Relaxed crystal structures

LuTiNi2H6 (Amm2), relaxed in r2SCAN:
{"group": "Amm2", "cell": {"a": 4.319, "b": 3.396, "c": 10.394}, "sites": [["Lu", "2a", 0, 0, 0], ["Ti", "2b", 0.5, 0, 0.2804], ["Ni", "2a", 0, 0, 0.717], ["Ni", "2b", 0.5, 0, 0.5723], ["H", "2a", 0, 0, 0.2198], ["H", "2b", 0.5, 0, 0.0851], ["H", "4c", 0.274, 0, 0.4446], ["H", "4c", 0.2779, 0, 0.8184]]}

Na3NiH5 (I4mm), relaxed in r2SCAN:
{"group": "I4mm", "cell": {"a": 5.199, "c": 7.219}, "sites": [["Na", "4b", 0, 0.5, 0.25], ["Na", "2a", 0, 0, 0.5209], ["Ni", "2a", 0, 0, -0.0027], ["H", "2a", 0, 0, 0.2212], ["H", "8c", 0.2034, 0.2034, -0.0339]]}

Li2NiH7 (Fm-3m), relaxed in r2SCAN:
{"group": "Fm-3m", "cell": {"a": 6.283}, "sites": [["Li", "8c", 0.25, 0.25, 0.25], ["Ni", "4a", 0, 0, 0], ["H", "24e", 0.2406, 0, 0], ["H", "4b", 0.5, 0.5, 0.5]]}
